Relaxed structures: Mg2CdZn2S5

Biaxial strain was applied to Mg2CdZn2S5 in the (001) plane. Positive strain is tensile. Indices refer to the conventional cell of the ordered crystal (I-4m2). The atoms and the rest of the lattice relaxed, so that the only stress is the imposed one.

Mg2CdZn2S5 (I-4m2), relaxed in LDA (SIESTA):
{"group": "I-4m2", "cell": {"a": 3.912, "c": 27.807}, "sites": [["Cd", "2a", 0, 0, 0], ["Mg", "4e", 0, 0, 0.3935], ["S", "2c", 0, 0.5, 0.25], ["S", "4f", 0, 0.5, 0.0553], ["S", "4f", 0, 0.5, 0.6582], ["Zn", "4e", 0, 0, 0.2043]]}

Mg2CdZn2S5 (I-4m2), -1.5% biaxial strain in the (001) plane, relaxed in r2SCAN (our DFT code):
{"group": "I-4m2", "cell": {"a": 3.886, "c": 28.655}, "sites": [["Cd", "2a", 0, 0, 0], ["Mg", "4e", 0, 0, 0.3931], ["S", "2c", 0, 0.5, 0.25], ["S", "4f", 0, 0.5, 0.0561], ["S", "4f", 0, 0.5, 0.658], ["Zn", "4e", 0, 0, 0.2041]]}

Mg2CdZn2S5 (I-4m2), -1.5% biaxial strain in the (001) plane, relaxed in PBEsol (our DFT code):
{"group": "I-4m2", "cell": {"a": 3.866, "c": 28.525}, "sites": [["Cd", "2a", 0, 0, 0], ["Mg", "4e", 0, 0, 0.3932], ["S", "2c", 0, 0.5, 0.25], ["S", "4f", 0, 0.5, 0.0555], ["S", "4f", 0, 0.5, 0.6584], ["Zn", "4e", 0, 0, 0.2042]]}

Mg2CdZn2S5 (I-4m2), -1.5% biaxial strain in the (001) plane, relaxed in LDA (SIESTA):
{"group": "I-4m2", "cell": {"a": 3.854, "c": 28.363}, "sites": [["Cd", "2a", 0, 0, 0], ["Mg", "4e", 0, 0, 0.3936], ["S", "2c", 0, 0.5, 0.25], ["S", "4f", 0, 0.5, 0.0552], ["S", "4f", 0, 0.5, 0.6581], ["Zn", "4e", 0, 0, 0.2043]]}

Mg2CdZn2S5 (I-4m2), +1.5% biaxial strain in the (001) plane, relaxed in r2SCAN (our DFT code):
{"group": "I-4m2", "cell": {"a": 4.005, "c": 27.56}, "sites": [["Cd", "2a", 0, 0, 0], ["Mg", "4e", 0, 0, 0.3929], ["S", "2c", 0, 0.5, 0.25], ["S", "4f", 0, 0.5, 0.0563], ["S", "4f", 0, 0.5, 0.6582], ["Zn", "4e", 0, 0, 0.2042]]}

Mg2CdZn2S5 (I-4m2), +1.5% biaxial strain in the (001) plane, relaxed in PBEsol (our DFT code):
{"group": "I-4m2", "cell": {"a": 3.984, "c": 27.415}, "sites": [["Cd", "2a", 0, 0, 0], ["Mg", "4e", 0, 0, 0.393], ["S", "2c", 0, 0.5, 0.25], ["S", "4f", 0, 0.5, 0.0558], ["S", "4f", 0, 0.5, 0.6586], ["Zn", "4e", 0, 0, 0.2043]]}

Mg2CdZn2S5 (I-4m2), +1.5% biaxial strain in the (001) plane, relaxed in LDA (SIESTA):
{"group": "I-4m2", "cell": {"a": 3.971, "c": 27.229}, "sites": [["Cd", "2a", 0, 0, 0], ["Mg", "4e", 0, 0, 0.3933], ["S", "2c", 0, 0.5, 0.25], ["S", "4f", 0, 0.5, 0.0554], ["S", "4f", 0, 0.5, 0.6583], ["Zn", "4e", 0, 0, 0.2043]]}

Mg2CdZn2S5 (I-4m2), +3% biaxial strain in the (001) plane, relaxed in r2SCAN (our DFT code):
{"group": "I-4m2", "cell": {"a": 4.064, "c": 26.976}, "sites": [["Cd", "2a", 0, 0, 0], ["Mg", "4e", 0, 0, 0.3928], ["S", "2c", 0, 0.5, 0.25], ["S", "4f", 0, 0.5, 0.0565], ["S", "4f", 0, 0.5, 0.6583], ["Zn", "4e", 0, 0, 0.2042]]}

Mg2CdZn2S5 (I-4m2), +3% biaxial strain in the (001) plane, relaxed in PBEsol (our DFT code):
{"group": "I-4m2", "cell": {"a": 4.043, "c": 26.822}, "sites": [["Cd", "2a", 0, 0, 0], ["Mg", "4e", 0, 0, 0.3929], ["S", "2c", 0, 0.5, 0.25], ["S", "4f", 0, 0.5, 0.0559], ["S", "4f", 0, 0.5, 0.6587], ["Zn", "4e", 0, 0, 0.2043]]}

Mg2CdZn2S5 (I-4m2), +3% biaxial strain in the (001) plane, relaxed in LDA (SIESTA):
{"group": "I-4m2", "cell": {"a": 4.03, "c": 26.623}, "sites": [["Cd", "2a", 0, 0, 0], ["Mg", "4e", 0, 0, 0.3932], ["S", "2c", 0, 0.5, 0.25], ["S", "4f", 0, 0.5, 0.0556], ["S", "4f", 0, 0.5, 0.6585], ["Zn", "4e", 0, 0, 0.2044]]}

Mg2CdZn2S5 (I-4m2), +3% biaxial strain in the (001) plane, other dimensions held, relaxed in r2SCAN (our DFT code):
{"group": "I-4m2", "cell": {"a": 4.064, "c": 28.12}, "sites": [["Cd", "2a", 0, 0, 0], ["Mg", "4e", 0, 0, 0.393], ["S", "2c", 0, 0.5, 0.25], ["S", "4f", 0, 0.5, 0.0561], ["S", "4f", 0, 0.5, 0.6582], ["Zn", "4e", 0, 0, 0.2042]]}

Mg2CdZn2S5 (I-4m2), +3% biaxial strain in the (001) plane, other dimensions held, relaxed in PBEsol (our DFT code):
{"group": "I-4m2", "cell": {"a": 4.043, "c": 27.981}, "sites": [["Cd", "2a", 0, 0, 0], ["Mg", "4e", 0, 0, 0.3931], ["S", "2c", 0, 0.5, 0.25], ["S", "4f", 0, 0.5, 0.0555], ["S", "4f", 0, 0.5, 0.6586], ["Zn", "4e", 0, 0, 0.2043]]}

Mg2CdZn2S5 (I-4m2), +3% biaxial strain in the (001) plane, other dimensions held, relaxed in LDA (SIESTA):
{"group": "I-4m2", "cell": {"a": 4.03, "c": 27.808}, "sites": [["Cd", "2a", 0, 0, 0], ["Mg", "4e", 0, 0, 0.3934], ["S", "2c", 0, 0.5, 0.25], ["S", "4f", 0, 0.5, 0.0551], ["S", "4f", 0, 0.5, 0.6584], ["Zn", "4e", 0, 0, 0.2044]]}
